Relaxed point defects in Ca3BN3 (P4/mmm)

Each is one defect in a periodic cell, named by the atoms that it adds and removes. Nearby atoms may have rearranged, and its site needn't be the most stable one. Unless it was free, the lattice is the bulk crystal's, which may come from another functional.

One interstitial B atom (B9Ca24N24, charge +3), relaxed in r2SCAN:
57
Lattice="-7.0951 -7.0951 0 7.0951 -7.0951 0 0 -7.0951 8.1071" pbc="T T T"
Ca -3.488 -10.676 0.021
Ca -0.06 -10.613 0.019
N 1.777 -8.971 0.018
N -1.705 -8.92 0.02
N 5.24 -8.918 0.018
N -5.321 -8.44 0.016
B -5.322 -7.103 0.016
Ca -3.017 -7.09 0.021
Ca 0.115 -7.102 0.022
Ca 3.428 -7.09 0.021
Ca 6.563 -7.098 0.018
N -5.324 -5.766 0.016
N -1.692 -5.27 0.017
N 5.248 -5.272 0.018
N 1.764 -5.218 0.015
Ca -0.063 -3.565 0.021
Ca -3.489 -3.527 0.021
Ca 1.773 -12.469 2.348
Ca -1.83 -12.39 2.317
Ca -1.722 -8.897 2.319
Ca 1.77 -8.899 2.283
Ca 5.271 -8.897 2.319
Ca -1.726 -5.294 2.318
Ca 1.775 -5.295 2.283
Ca -5.326 -8.818 2.354
N -0.031 -14.189 2.712
N 0.025 -10.702 2.723
N 3.523 -10.699 2.725
N -3.572 -10.585 2.726
N -3.515 -7.097 2.711
N 0.02 -7.095 2.734
N 3.531 -7.097 2.734
N 0.025 -3.493 2.723
B -3.537 -14.193 4.08
B -0.014 -14.189 4.063
B -7.07 -10.645 4.07
B -3.575 -10.643 4.073
B 0.025 -10.646 4.07
B 3.52 -10.642 4.072
B -3.536 -7.097 4.062
B -0.014 -7.095 4.081
N 0.021 -17.797 5.418
N -3.52 -14.193 5.431
N 0.013 -14.19 5.409
N 3.526 -14.194 5.408
N -3.575 -10.7 5.421
N 0.022 -10.59 5.418
N 3.52 -10.585 5.419
N -0.036 -7.095 5.432
Ca -1.722 -15.992 5.827
Ca -5.322 -12.469 5.792
Ca -1.726 -12.39 5.825
Ca 5.267 -12.389 5.825
Ca -1.823 -8.898 5.825
Ca 1.77 -8.818 5.786
Ca 1.771 -15.994 5.86
Ca 1.776 -12.391 5.856
